Relaxed structures from a DFT study of a vacancy of W in free-standing monolayer WSSe (Janus 2H)

They can include metastable forms and reference structures, such as a clean host or a free molecule. Learned potentials proposed many of the starting structures, and made any amorphous part.

A slab (S36Se36W35, charge +1, net moment 1 μB), relaxed in HSE06:
107
Lattice="19.3317 0 0 -9.6658 16.7417 0 0 0 19" pbc="T T F"
Se 6.415 1.869 7.837
Se 9.666 1.87 7.814
Se 12.915 1.87 7.836
Se 8.049 4.647 7.827
Se 11.282 4.647 7.827
Se -3.225 7.437 7.822
Se 0 7.442 7.824
Se 3.224 7.437 7.821
Se 6.446 7.428 7.822
Se 9.666 7.432 7.823
Se 12.886 7.428 7.822
Se -4.835 10.219 7.806
Se -1.612 10.228 7.796
Se 1.612 10.228 7.796
Se 4.835 10.219 7.805
Se 8.061 10.224 7.825
Se 11.271 10.224 7.826
Se -6.425 12.998 7.81
Se -3.219 13.018 7.795
Se 0 13.023 7.787
Se 3.219 13.018 7.794
Se 6.426 12.998 7.808
Se -4.845 15.812 7.824
Se -1.614 15.82 7.8
Se 1.613 15.82 7.799
Se 4.844 15.812 7.821
Se 3.149 1.844 7.944
Se 16.181 1.846 7.939
Se 4.819 4.631 7.851
Se 14.512 4.632 7.851
Se -1.605 4.66 7.877
Se 1.603 4.657 7.877
Se 9.667 13.033 7.861
Se -8.07 15.785 7.895
Se 8.066 15.784 7.888
Se -0.002 1.831 8.009
W 6.452 -0.001 9.512
W 9.666 0.001 9.496
W 12.879 0 9.511
W 8.052 2.785 9.518
W 11.28 2.785 9.518
W -3.232 5.604 9.543
W 3.232 5.603 9.542
W 6.441 5.576 9.527
W 9.666 5.574 9.519
W 12.89 5.576 9.527
W -1.612 8.387 9.509
W 1.612 8.387 9.508
W 4.836 8.371 9.511
W 8.054 8.364 9.517
W 11.277 8.364 9.518
W 14.496 8.371 9.512
W 6.438 11.144 9.51
W 12.894 11.144 9.512
W -3.218 11.159 9.493
W 0 11.167 9.486
W 3.218 11.159 9.492
W 9.666 11.157 9.529
W -7.991 13.922 9.543
W -4.817 13.938 9.505
W 4.818 13.938 9.503
W 7.992 13.922 9.541
W -1.605 13.951 9.487
W 1.606 13.951 9.486
W 4.822 2.782 9.564
W 14.509 2.782 9.563
W 0 5.623 9.556
W -6.41 16.677 9.601
W 6.41 16.678 9.596
W -1.573 2.874 9.651
W 1.571 2.873 9.656
S 9.666 1.851 11.037
S 8.058 4.644 11.047
S 11.273 4.644 11.047
S 6.443 7.441 11.046
S 9.665 7.434 11.044
S 12.888 7.441 11.046
S -3.226 7.474 11.049
S 3.226 7.474 11.048
S -4.82 10.229 11.033
S -1.607 10.249 11.025
S 1.607 10.249 11.024
S 4.821 10.229 11.032
S 8.05 10.221 11.047
S 11.281 10.221 11.048
S -3.2 13.012 11.023
S 0 13.023 11.015
S 3.201 13.012 11.021
S 9.665 13.037 11.045
S -8.034 15.794 11.003
S -1.597 15.802 11.025
S 1.598 15.802 11.024
S 8.041 15.799 10.993
S 3.204 1.842 11.11
S 6.457 1.848 11.059
S 12.875 1.848 11.059
S 16.128 1.842 11.106
S 4.84 4.658 11.071
S 14.491 4.658 11.071
S -1.627 4.759 11.11
S 1.627 4.761 11.11
S 0 7.496 11.055
S -6.396 12.987 11.053
S 6.397 12.988 11.052
S -4.767 15.77 11.064
S 4.769 15.771 11.061
S 0.001 2.072 11.213

A slab (S36Se36W35), relaxed in HSE06:
107
Lattice="19.3317 0 0 -9.6658 16.7417 0 0 0 19" pbc="T T F"
Se -7.936 15.743 7.735
Se -4.826 10.211 7.834
Se -1.603 10.221 7.838
Se 1.617 10.228 7.847
Se -6.42 12.989 7.82
Se -3.2 13.008 7.815
Se 0.013 13.02 7.837
Se -4.792 15.806 7.821
Se -1.591 15.815 7.834
Se 3.162 1.859 7.902
Se 6.434 1.869 7.854
Se 9.68 1.869 7.866
Se 12.929 1.863 7.917
Se -1.605 4.624 7.944
Se 4.822 4.644 7.872
Se 11.289 4.643 7.88
Se 14.517 4.613 7.919
Se 1.601 4.667 7.905
Se 8.057 4.651 7.863
Se -3.22 7.425 7.868
Se 0 7.435 7.868
Se 3.225 7.441 7.862
Se 6.448 7.438 7.863
Se 9.666 7.437 7.863
Se 12.888 7.423 7.866
Se 4.835 10.228 7.862
Se 8.054 10.242 7.872
Se 11.264 10.233 7.853
Se 3.227 13.024 7.868
Se 6.424 13.02 7.904
Se 9.638 13.069 7.9
Se 1.626 15.818 7.867
Se 4.863 15.82 7.942
Se 0.005 1.783 8.089
Se 16.192 1.813 8.067
Se 8.13 15.844 8.091
W -4.832 8.373 9.549
W -6.431 11.142 9.529
W -3.214 11.158 9.523
W 0 11.161 9.534
W -4.805 13.935 9.503
W -1.605 13.946 9.523
W -7.989 13.965 9.525
W -6.425 16.674 9.523
W -3.2 16.74 9.531
W -0.002 16.74 9.548
W 4.821 2.779 9.562
W 8.052 2.788 9.552
W 11.279 2.787 9.579
W 1.578 2.851 9.64
W -3.231 5.602 9.598
W 0.002 5.618 9.6
W 3.232 5.599 9.573
W 6.443 5.577 9.558
W 9.666 5.579 9.561
W 12.891 5.579 9.579
W -1.611 8.382 9.552
W 1.612 8.381 9.553
W 4.835 8.37 9.556
W 8.057 8.372 9.558
W 11.277 8.373 9.552
W 6.433 11.143 9.573
W 3.214 11.155 9.553
W 9.67 11.174 9.562
W 1.602 13.946 9.551
W 4.803 13.931 9.599
W 7.987 13.948 9.634
W 3.199 16.739 9.596
W 14.508 2.784 9.655
W -1.563 2.87 9.758
W 6.401 16.661 9.76
S -8.07 15.817 10.942
S -6.403 13.004 11.04
S -3.212 13.015 11.047
S -4.799 15.783 11.04
S 3.199 1.813 11.074
S 6.442 1.848 11.075
S 9.652 1.854 11.085
S 12.86 1.854 11.136
S 4.839 4.642 11.09
S 8.053 4.646 11.082
S 1.632 4.725 11.132
S 11.268 4.655 11.098
S 14.489 4.676 11.137
S 6.447 7.438 11.083
S 9.668 7.443 11.082
S -3.227 7.481 11.094
S 0.003 7.489 11.098
S 3.226 7.461 11.087
S 12.886 7.455 11.085
S -4.821 10.237 11.061
S -1.613 10.246 11.065
S 1.601 10.237 11.075
S 4.817 10.217 11.087
S 8.065 10.229 11.09
S 11.286 10.237 11.074
S -0.014 13.015 11.064
S 3.182 12.996 11.097
S 6.392 12.968 11.132
S 9.694 13.062 11.073
S -1.61 15.798 11.062
S 1.574 15.796 11.092
S 16.117 1.857 11.222
S -1.621 4.781 11.17
S 4.715 15.755 11.168
S -0.006 2.058 11.265
S 7.885 15.724 11.26

A slab (S36Se36W35, net moment 4 μB), relaxed in HSE06:
107
Lattice="19.3317 0 0 -9.6658 16.7417 0 0 0 19" pbc="T T F"
Se 3.213 1.856 7.932
Se 6.442 1.865 7.891
Se 9.675 1.864 7.883
Se 12.916 1.86 7.904
Se 4.838 4.647 7.89
Se 8.062 4.648 7.885
Se 11.288 4.644 7.891
Se 14.513 4.626 7.904
Se -1.602 4.665 7.891
Se 1.613 4.668 7.882
Se -3.226 7.441 7.878
Se 3.227 7.443 7.87
Se 6.452 7.436 7.879
Se 9.671 7.435 7.886
Se 12.889 7.43 7.884
Se 0.001 7.451 7.87
Se -4.841 10.232 7.873
Se -1.617 10.235 7.862
Se 1.608 10.233 7.861
Se 4.833 10.225 7.87
Se 8.06 10.228 7.891
Se 11.271 10.23 7.892
Se -6.454 13.033 7.886
Se -3.23 13.026 7.871
Se -0.007 13.025 7.862
Se 3.213 13.015 7.87
Se 6.43 13.01 7.882
Se 9.665 13.031 7.933
Se -4.848 15.814 7.886
Se -1.616 15.818 7.873
Se 1.609 15.815 7.877
Se 4.825 15.796 7.891
Se 16.174 1.823 7.982
Se 0.016 1.854 7.992
Se 8.068 15.8 7.992
Se -8.123 15.851 7.992
W 9.663 -0.001 9.571
W 4.84 2.795 9.596
W 8.063 2.789 9.579
W 11.287 2.783 9.585
W 14.519 2.778 9.615
W 1.639 2.863 9.624
W -3.222 5.593 9.586
W 0.005 5.611 9.58
W 3.23 5.601 9.578
W 6.45 5.581 9.578
W 9.672 5.577 9.58
W 12.899 5.575 9.585
W -4.834 8.374 9.571
W -1.611 8.383 9.563
W 1.614 8.381 9.561
W 4.833 8.37 9.567
W 8.058 8.365 9.578
W 11.282 8.364 9.58
W 6.43 11.144 9.578
W -6.44 11.158 9.577
W -3.223 11.161 9.561
W -0.005 11.164 9.555
W 3.214 11.153 9.561
W 9.665 11.152 9.597
W -8.031 13.924 9.624
W -4.831 13.95 9.577
W 1.6 13.945 9.563
W 4.809 13.931 9.58
W 8.005 13.891 9.624
W -1.612 13.952 9.561
W -6.408 16.735 9.624
W -3.218 16.74 9.577
W 3.211 16.735 9.586
W -1.56 2.876 9.651
W 6.395 16.654 9.651
S 16.155 1.833 11.137
S 0.015 1.905 11.064
S 3.231 1.864 11.134
S 6.458 1.857 11.11
S 9.67 1.854 11.104
S 12.889 1.851 11.122
S 8.061 4.649 11.105
S 11.283 4.647 11.108
S -1.604 4.734 11.139
S 1.624 4.721 11.132
S 4.84 4.666 11.11
S 14.507 4.654 11.122
S 6.443 7.441 11.1
S 9.67 7.436 11.105
S 12.895 7.44 11.105
S -3.22 7.462 11.099
S 0.003 7.475 11.096
S 3.223 7.46 11.097
S -4.825 10.231 11.097
S -1.611 10.24 11.087
S 1.602 10.236 11.087
S 4.816 10.22 11.097
S 8.045 10.217 11.111
S 11.286 10.22 11.11
S -6.413 13.002 11.124
S -3.213 13.016 11.092
S -0.008 13.017 11.087
S 3.194 13.001 11.097
S 6.389 12.975 11.132
S 9.667 13.012 11.135
S -8.063 15.816 11.062
S -4.801 15.794 11.124
S -1.607 15.805 11.096
S 1.593 15.799 11.099
S 4.764 15.764 11.139
S 8.023 15.776 11.063

A slab (S36Se36W35, net moment 2 μB), relaxed in HSE06:
107
Lattice="19.3317 0 0 -9.6658 16.7417 0 0 0 19" pbc="T T F"
Se 6.406 1.862 7.832
Se 9.666 1.862 7.813
Se 12.925 1.862 7.831
Se 4.811 4.624 7.85
Se 8.047 4.637 7.825
Se 11.285 4.637 7.825
Se 14.52 4.625 7.848
Se -3.224 7.444 7.821
Se 3.225 7.444 7.821
Se 6.442 7.417 7.82
Se 9.666 7.417 7.819
Se 12.89 7.418 7.82
Se 0 7.457 7.823
Se -4.836 10.22 7.802
Se -1.613 10.235 7.797
Se 1.613 10.234 7.797
Se 4.837 10.219 7.802
Se 8.056 10.203 7.817
Se 11.276 10.203 7.817
Se -6.443 12.998 7.804
Se -3.227 13.019 7.794
Se -0.001 13.025 7.787
Se 3.226 13.018 7.792
Se 6.442 12.997 7.802
Se 9.667 12.979 7.824
Se -4.866 15.808 7.819
Se -1.62 15.817 7.799
Se 1.619 15.816 7.798
Se 4.863 15.808 7.816
Se 3.127 1.838 7.938
Se 16.204 1.839 7.934
Se -1.604 4.681 7.872
Se 1.605 4.68 7.873
Se -8.119 15.774 7.87
Se 8.113 15.77 7.857
Se 0 1.89 8.002
W 8.047 2.775 9.514
W 11.285 2.775 9.514
W -3.231 5.612 9.54
W 3.231 5.612 9.541
W 6.437 5.566 9.523
W 9.666 5.562 9.515
W 12.895 5.566 9.523
W 8.054 8.348 9.512
W 11.278 8.348 9.512
W -1.613 8.395 9.509
W 1.614 8.395 9.509
W 4.837 8.373 9.509
W 14.495 8.373 9.509
W 6.439 11.139 9.504
W 9.666 11.129 9.516
W 12.893 11.139 9.504
W -3.223 11.161 9.491
W 0 11.171 9.487
W 3.223 11.161 9.49
W -4.829 13.936 9.499
W -1.611 13.949 9.485
W 1.611 13.949 9.484
W 4.829 13.936 9.495
W 8.047 13.89 9.515
W 11.285 13.89 9.519
W -3.226 16.736 9.506
W 0 16.736 9.494
W 3.226 16.736 9.504
W 4.811 2.772 9.557
W 14.521 2.772 9.555
W -1.565 2.897 9.642
W 1.565 2.897 9.645
W 0 5.642 9.554
W -6.452 16.655 9.585
W 6.452 16.654 9.579
S 9.666 1.843 11.032
S 8.055 4.634 11.042
S 11.277 4.633 11.042
S 6.442 7.432 11.041
S 9.666 7.421 11.04
S 12.891 7.431 11.04
S -3.228 7.481 11.047
S 3.228 7.481 11.048
S -4.826 10.231 11.03
S 4.826 10.231 11.03
S 8.047 10.206 11.038
S 11.285 10.206 11.038
S -1.61 10.256 11.024
S 1.61 10.256 11.024
S -6.422 12.989 11.04
S -3.212 13.014 11.018
S 0 13.026 11.012
S 3.212 13.015 11.017
S 6.422 12.992 11.037
S 9.665 12.99 11.045
S -8.081 15.8 10.973
S -1.606 15.8 11.019
S 1.606 15.8 11.018
S 4.796 15.769 11.047
S 8.087 15.802 10.962
S 3.181 1.831 11.091
S 6.446 1.84 11.053
S 12.887 1.839 11.051
S 16.151 1.828 11.087
S 4.835 4.648 11.066
S 14.498 4.647 11.064
S -1.627 4.777 11.108
S 1.627 4.777 11.108
S 0 7.509 11.056
S -4.794 15.77 11.05
S -0.001 2.103 11.213

A slab (S36Se36W35), relaxed in HSE06:
107
Lattice="19.3317 0 0 -9.6658 16.7417 0 0 0 19" pbc="T T F"
Se 6.419 1.867 7.823
Se 9.666 1.87 7.801
Se 12.912 1.867 7.822
Se 4.819 4.628 7.833
Se 8.05 4.648 7.807
Se 11.282 4.648 7.807
Se 14.513 4.628 7.832
Se -3.221 7.429 7.8
Se 0 7.429 7.805
Se 3.221 7.429 7.801
Se 6.445 7.431 7.799
Se 9.666 7.439 7.797
Se 12.886 7.431 7.798
Se -4.828 10.218 7.782
Se -1.609 10.221 7.777
Se 1.609 10.221 7.777
Se 4.828 10.217 7.782
Se 8.06 10.239 7.794
Se 11.272 10.239 7.795
Se -6.413 13 7.793
Se -3.211 13.015 7.776
Se 0 13.018 7.772
Se 3.21 13.015 7.775
Se 6.413 12.999 7.791
Se 9.666 13.072 7.825
Se -8.005 15.79 7.834
Se -4.822 15.815 7.817
Se -1.607 15.816 7.786
Se 1.607 15.816 7.786
Se 4.82 15.814 7.814
Se 8.001 15.788 7.828
Se 3.152 1.837 7.928
Se 16.181 1.837 7.924
Se -1.601 4.636 7.867
Se 1.602 4.636 7.868
Se 0.002 1.766 8.039
W 4.825 2.782 9.548
W 8.053 2.789 9.501
W 11.279 2.789 9.501
W 14.507 2.782 9.546
W -3.231 5.599 9.522
W 0 5.614 9.54
W 3.231 5.599 9.523
W 6.443 5.58 9.504
W 9.666 5.582 9.495
W 12.889 5.58 9.503
W -4.833 8.37 9.487
W -1.611 8.379 9.488
W 1.611 8.379 9.488
W 4.833 8.37 9.487
W 8.056 8.375 9.488
W 11.276 8.375 9.488
W -6.43 11.142 9.485
W 6.43 11.142 9.483
W -3.213 11.155 9.472
W 0 11.159 9.468
W 3.213 11.155 9.472
W 9.666 11.18 9.49
W -4.801 13.932 9.486
W -1.602 13.945 9.473
W 1.602 13.945 9.472
W 4.801 13.933 9.483
W -7.982 13.964 9.5
W 7.982 13.964 9.499
W -3.195 16.74 9.5
W 0 16.74 9.484
W 3.195 16.74 9.499
W -1.569 2.851 9.646
W 1.57 2.852 9.647
W -6.403 16.669 9.584
W 6.404 16.668 9.578
S 6.461 1.852 11.044
S 9.666 1.855 11.02
S 12.872 1.852 11.042
S 8.06 4.653 11.025
S 11.272 4.653 11.025
S 14.489 4.661 11.05
S 6.447 7.449 11.018
S 9.666 7.446 11.015
S 12.884 7.449 11.018
S -3.227 7.47 11.026
S 0 7.488 11.035
S 3.227 7.471 11.027
S -4.819 10.226 11.008
S -1.606 10.24 11.005
S 1.606 10.24 11.005
S 4.819 10.227 11.008
S 8.057 10.238 11.013
S 11.275 10.238 11.013
S -6.398 12.988 11.016
S -3.195 13.003 11.008
S 0 13.013 11
S 3.196 13.004 11.007
S 6.398 12.988 11.015
S 9.665 13.073 10.991
S -7.97 15.779 11.034
S -4.748 15.767 11.043
S -1.59 15.796 11.013
S 1.59 15.796 11.013
S 4.75 15.767 11.04
S 7.973 15.779 11.029
S 3.213 1.837 11.092
S 16.119 1.836 11.089
S 4.843 4.661 11.051
S -1.628 4.752 11.09
S 1.628 4.753 11.091
S -0.001 2.078 11.228

A slab (S36Se36W35, charge -1, net moment 1 μB), relaxed in r2SCAN+rVV10:
107
Lattice="19.4011 0 0 -9.7005 16.8018 0 0 0 19" pbc="T T F"
Se -0.001 2.009 7.785
Se -1.629 4.71 7.838
Se 1.628 4.712 7.837
Se -3.244 7.483 7.84
Se 0 7.495 7.827
Se 3.244 7.484 7.84
Se -1.621 10.279 7.838
Se 1.621 10.28 7.838
Se 0.001 13.073 7.842
Se 3.179 1.819 7.918
Se 16.216 1.823 7.916
Se 6.448 1.86 7.87
Se 9.699 1.869 7.86
Se 12.95 1.861 7.869
Se 4.844 4.648 7.862
Se 14.554 4.65 7.862
Se 8.081 4.663 7.864
Se 11.317 4.664 7.863
Se 6.474 7.467 7.863
Se 9.7 7.47 7.872
Se 12.925 7.467 7.862
Se -4.86 10.274 7.857
Se 4.86 10.275 7.858
Se 8.097 10.283 7.894
Se 11.303 10.284 7.894
Se -6.487 13.081 7.916
Se -3.239 13.069 7.858
Se 3.241 13.07 7.858
Se 6.49 13.083 7.917
Se -4.848 15.855 7.89
Se -1.616 15.869 7.854
Se 1.618 15.869 7.854
Se 4.853 15.859 7.892
Se 9.701 13.117 7.984
Se -8.146 15.904 8.031
Se 8.165 15.916 8.045
W -3.244 5.629 9.545
W 0 5.645 9.526
W 3.242 5.629 9.545
W -1.617 8.416 9.534
W 1.617 8.416 9.534
W -3.227 11.198 9.549
W 0 11.204 9.537
W 3.227 11.199 9.549
W -1.61 13.996 9.549
W 1.611 13.996 9.549
W 4.831 2.787 9.571
W 8.077 2.795 9.56
W 11.321 2.796 9.56
W 14.566 2.789 9.571
W -1.576 2.87 9.557
W 1.564 2.873 9.556
W 6.46 5.595 9.557
W 9.699 5.596 9.562
W 12.938 5.596 9.557
W -4.849 8.404 9.551
W 4.849 8.405 9.551
W 8.082 8.397 9.572
W 11.318 8.397 9.572
W -6.453 11.183 9.581
W 6.454 11.183 9.582
W 9.7 11.2 9.618
W -4.822 13.987 9.585
W 4.824 13.988 9.585
W -6.454 16.713 9.636
W 6.458 16.721 9.639
W -3.215 16.797 9.567
W 0 16.799 9.553
W 3.215 16.799 9.567
W -8.045 13.989 9.691
W 8.046 13.996 9.693
S -0.001 1.928 11.016
S 3.17 1.859 11.08
S 6.46 1.866 11.095
S 9.699 1.864 11.085
S 12.938 1.867 11.095
S 16.223 1.864 11.085
S -1.617 4.734 11.068
S 1.615 4.734 11.069
S 4.839 4.666 11.086
S 8.079 4.663 11.087
S 11.32 4.663 11.087
S 14.559 4.668 11.086
S -3.228 7.486 11.075
S 0 7.496 11.067
S 3.227 7.486 11.075
S 6.457 7.459 11.088
S 9.7 7.456 11.097
S 12.942 7.46 11.088
S 8.069 10.248 11.12
S 11.331 10.249 11.119
S -4.827 10.254 11.093
S -1.608 10.269 11.072
S 1.609 10.269 11.072
S 4.827 10.254 11.093
S -6.398 13.014 11.139
S -3.201 13.05 11.094
S 6.399 13.015 11.139
S 0.001 13.06 11.077
S 3.203 13.051 11.094
S -4.78 15.841 11.126
S 4.781 15.844 11.126
S -1.6 15.859 11.086
S 1.6 15.859 11.086
S 9.701 13.055 11.184
S -7.958 15.789 11.206
S 7.956 15.79 11.215

A slab (S36Se36W35, charge -1, net moment 3 μB), relaxed in r2SCAN+rVV10:
107
Lattice="19.4011 0 0 -9.7005 16.8018 0 0 0 19" pbc="T T F"
Se -1.625 10.274 7.846
Se 1.61 10.27 7.848
Se -3.247 13.075 7.849
Se -0.01 13.072 7.843
Se 3.206 1.871 7.924
Se 6.457 1.874 7.875
Se 9.712 1.869 7.863
Se 12.977 1.861 7.88
Se 14.58 4.635 7.885
Se -1.599 4.679 7.896
Se 1.627 4.7 7.888
Se 4.85 4.664 7.882
Se 8.09 4.662 7.871
Se 11.334 4.656 7.871
Se -3.233 7.47 7.86
Se 0.001 7.481 7.861
Se 3.237 7.475 7.862
Se 6.472 7.459 7.869
Se 9.706 7.457 7.869
Se 12.939 7.452 7.865
Se -4.86 10.269 7.852
Se 4.844 10.255 7.857
Se 8.085 10.258 7.874
Se 11.311 10.262 7.87
Se 6.442 13.032 7.864
Se -6.484 13.079 7.861
Se 3.222 13.059 7.85
Se 9.692 13.068 7.902
Se 8.078 15.799 7.914
Se -4.883 15.877 7.868
Se -1.628 15.876 7.852
Se 1.615 15.868 7.854
Se 4.856 15.85 7.878
Se 16.271 1.815 7.972
Se 0.04 1.883 7.978
Se -8.175 15.905 7.965
W -3.239 11.206 9.545
W -0.009 11.208 9.543
W -1.623 14.004 9.544
W 1.603 13.995 9.547
W 6.464 -0.001 9.56
W 4.852 2.804 9.588
W 8.092 2.795 9.565
W 11.336 2.788 9.566
W 14.589 2.778 9.596
W 1.626 2.884 9.63
W -3.232 5.622 9.575
W 0.009 5.647 9.582
W 3.247 5.635 9.578
W 6.474 5.597 9.571
W 9.712 5.591 9.566
W 12.952 5.587 9.568
W -4.85 8.406 9.555
W -1.618 8.42 9.554
W 1.616 8.418 9.556
W 4.849 8.401 9.562
W 8.088 8.391 9.567
W 11.325 8.39 9.564
W -6.467 11.198 9.558
W 3.221 11.195 9.551
W 6.447 11.172 9.568
W 9.698 11.188 9.577
W 8.025 13.941 9.592
W -8.07 13.978 9.598
W -4.855 14.001 9.557
W 4.823 13.972 9.563
W 6.46 16.696 9.635
W -6.457 16.794 9.61
W -0.004 16.798 9.552
W 3.222 16.79 9.565
W -1.528 2.87 9.656
S -8.115 15.875 11.042
S 16.231 1.824 11.122
S 3.233 1.869 11.127
S 6.48 1.86 11.1
S 9.711 1.857 11.089
S 12.947 1.851 11.103
S 4.86 4.679 11.108
S 8.095 4.66 11.096
S 11.331 4.656 11.094
S 14.567 4.66 11.108
S -1.615 4.759 11.131
S 1.638 4.758 11.134
S -3.234 7.495 11.091
S -0.001 7.515 11.098
S 3.234 7.498 11.099
S 6.469 7.465 11.095
S 9.709 7.457 11.094
S 12.945 7.461 11.091
S -4.847 10.271 11.083
S -1.622 10.284 11.079
S 1.603 10.281 11.082
S 4.829 10.257 11.093
S 8.077 10.251 11.1
S 11.326 10.256 11.095
S 6.411 13.014 11.114
S -6.446 13.053 11.104
S -3.232 13.067 11.078
S -0.013 13.069 11.076
S 3.202 13.051 11.087
S 9.692 13.06 11.109
S 4.79 15.821 11.111
S 8.033 15.799 11.083
S -4.831 15.852 11.104
S -1.618 15.863 11.081
S 1.599 15.856 11.084
S 0.03 2.006 11.157

A slab (S36Se36W35, charge -1, net moment 5 μB), relaxed in r2SCAN+rVV10:
107
Lattice="19.4011 0 0 -9.7005 16.8018 0 0 0 19" pbc="T T F"
Se 3.208 1.854 7.935
Se 6.457 1.868 7.891
Se 9.701 1.871 7.881
Se 12.944 1.868 7.895
Se 16.19 1.854 7.94
Se -1.61 4.664 7.885
Se 1.608 4.664 7.883
Se 4.846 4.658 7.891
Se 8.083 4.667 7.885
Se 11.319 4.667 7.887
Se 14.554 4.657 7.894
Se -3.236 7.463 7.873
Se -0.001 7.466 7.871
Se 3.235 7.464 7.872
Se 6.47 7.466 7.88
Se 9.701 7.47 7.885
Se 12.93 7.466 7.881
Se -4.854 10.267 7.872
Se -1.618 10.266 7.861
Se 1.618 10.266 7.861
Se 4.853 10.267 7.872
Se 8.089 10.277 7.891
Se 11.31 10.277 7.891
Se -6.463 13.075 7.88
Se -3.232 13.067 7.87
Se 0 13.069 7.861
Se 3.233 13.068 7.871
Se 6.464 13.076 7.884
Se 9.699 13.098 7.935
Se -4.853 15.863 7.88
Se -1.617 15.872 7.872
Se 1.619 15.872 7.874
Se 4.855 15.863 7.886
Se -0.002 1.81 7.992
Se -8.126 15.894 7.982
Se 8.128 15.897 7.99
W 4.848 2.799 9.599
W 8.084 2.799 9.582
W 11.317 2.799 9.584
W 14.552 2.8 9.604
W -1.618 2.853 9.63
W 1.618 2.854 9.628
W -3.232 5.611 9.584
W -0.001 5.615 9.583
W 3.231 5.61 9.581
W 6.465 5.602 9.581
W 9.701 5.601 9.582
W 12.936 5.602 9.584
W -4.848 8.402 9.571
W -1.617 8.407 9.564
W 1.617 8.407 9.564
W 4.848 8.402 9.57
W 8.082 8.403 9.581
W 11.319 8.403 9.582
W -6.457 11.199 9.58
W -3.228 11.197 9.563
W 0 11.201 9.557
W 3.228 11.197 9.564
W 6.456 11.198 9.582
W 9.7 11.206 9.599
W -8.037 13.974 9.623
W -4.836 13.994 9.579
W -1.61 13.998 9.564
W 1.611 13.998 9.565
W 4.836 13.994 9.583
W 8.038 13.975 9.628
W -6.418 16.776 9.624
W -3.226 16.795 9.581
W 0 16.8 9.572
W 3.225 16.795 9.584
W 6.418 16.776 9.63
S 0.001 1.868 11.07
S 3.227 1.862 11.135
S 6.474 1.861 11.116
S 9.699 1.862 11.108
S 12.925 1.861 11.119
S 16.174 1.863 11.139
S -1.616 4.717 11.138
S 1.617 4.717 11.136
S 4.849 4.677 11.116
S 8.083 4.668 11.11
S 11.317 4.668 11.111
S 14.551 4.678 11.119
S -3.231 7.482 11.103
S 0 7.49 11.1
S 3.23 7.481 11.101
S 6.462 7.47 11.106
S 9.7 7.469 11.11
S 12.938 7.472 11.107
S -4.837 10.264 11.101
S -1.612 10.271 11.092
S 1.611 10.27 11.092
S 4.836 10.263 11.102
S 8.075 10.265 11.116
S 11.326 10.266 11.115
S -6.424 13.045 11.134
S 6.423 13.043 11.136
S -3.215 13.057 11.098
S 0 13.061 11.092
S 3.213 13.056 11.101
S 9.702 13.079 11.134
S -4.807 15.842 11.135
S 4.806 15.842 11.139
S -8.086 15.87 11.057
S -1.607 15.858 11.102
S 1.605 15.858 11.104
S 8.081 15.867 11.071

A slab (S36Se36W35, charge -1, net moment 3 μB), relaxed in HSE06:
107
Lattice="19.3317 0 0 -9.6658 16.7417 0 0 0 19" pbc="T T F"
Se 3.207 1.868 7.927
Se 6.442 1.867 7.887
Se 9.682 1.862 7.88
Se 12.935 1.852 7.902
Se 8.065 4.647 7.884
Se 11.297 4.639 7.888
Se 14.529 4.614 7.903
Se -1.593 4.661 7.908
Se 1.625 4.687 7.895
Se 4.838 4.651 7.892
Se -3.222 7.442 7.875
Se 6.452 7.435 7.883
Se 9.674 7.432 7.884
Se 12.894 7.425 7.881
Se 0.002 7.455 7.872
Se 3.228 7.45 7.874
Se -4.843 10.233 7.867
Se -1.619 10.237 7.859
Se 1.605 10.234 7.863
Se 4.828 10.22 7.873
Se 8.056 10.224 7.891
Se 11.27 10.227 7.887
Se -6.463 13.037 7.876
Se -3.235 13.029 7.863
Se -0.009 13.025 7.859
Se 3.211 13.012 7.87
Se 6.419 12.989 7.891
Se 9.653 13.025 7.923
Se -4.86 15.82 7.877
Se -1.619 15.819 7.866
Se 1.611 15.811 7.873
Se 4.837 15.791 7.904
Se 16.217 1.8 8
Se 0.045 1.894 7.969
Se 8.049 15.75 7.957
Se -8.155 15.865 8
W 3.244 0 9.613
W 6.443 -0.002 9.568
W 4.842 2.796 9.592
W 8.067 2.786 9.574
W 11.298 2.778 9.58
W 14.538 2.767 9.615
W 1.633 2.873 9.623
W -3.219 5.601 9.586
W 0.01 5.627 9.587
W 3.237 5.615 9.584
W 6.454 5.579 9.578
W 9.679 5.572 9.576
W 12.908 5.567 9.58
W -4.832 8.376 9.566
W -1.611 8.389 9.562
W 1.611 8.387 9.564
W 4.833 8.371 9.572
W 8.061 8.361 9.578
W 11.286 8.361 9.575
W 6.423 11.13 9.583
W 9.665 11.148 9.591
W -6.443 11.161 9.569
W -3.227 11.165 9.555
W -0.01 11.167 9.553
W 3.209 11.153 9.563
W 1.596 13.943 9.561
W 4.801 13.92 9.583
W 7.996 13.888 9.616
W 11.289 13.927 9.611
W -4.838 13.953 9.566
W -1.617 13.954 9.554
W -0.004 16.738 9.564
W 3.208 16.729 9.583
W -1.516 2.865 9.668
W 6.43 16.624 9.664
S -8.091 15.829 11.04
S 12.901 1.845 11.117
S 16.179 1.819 11.135
S 3.228 1.868 11.125
S 6.459 1.854 11.103
S 9.676 1.851 11.097
S 0.031 1.984 11.141
S 8.068 4.645 11.101
S 11.291 4.641 11.102
S 14.517 4.645 11.118
S -1.604 4.745 11.137
S 1.633 4.735 11.133
S 4.845 4.663 11.11
S 6.447 7.438 11.101
S 9.676 7.431 11.102
S 12.9 7.435 11.098
S -3.221 7.469 11.097
S 0.001 7.486 11.102
S 3.223 7.469 11.103
S -4.829 10.235 11.089
S -1.617 10.246 11.085
S 1.596 10.241 11.089
S 4.81 10.217 11.102
S 8.05 10.213 11.11
S 11.289 10.219 11.103
S -6.421 13.01 11.112
S -3.221 13.021 11.083
S -0.015 13.02 11.084
S 3.185 12.999 11.1
S 6.385 12.962 11.129
S 9.661 13.01 11.122
S 7.976 15.728 11.127
S -4.813 15.796 11.111
S -1.613 15.806 11.088
S 1.589 15.797 11.095
S 4.759 15.758 11.133
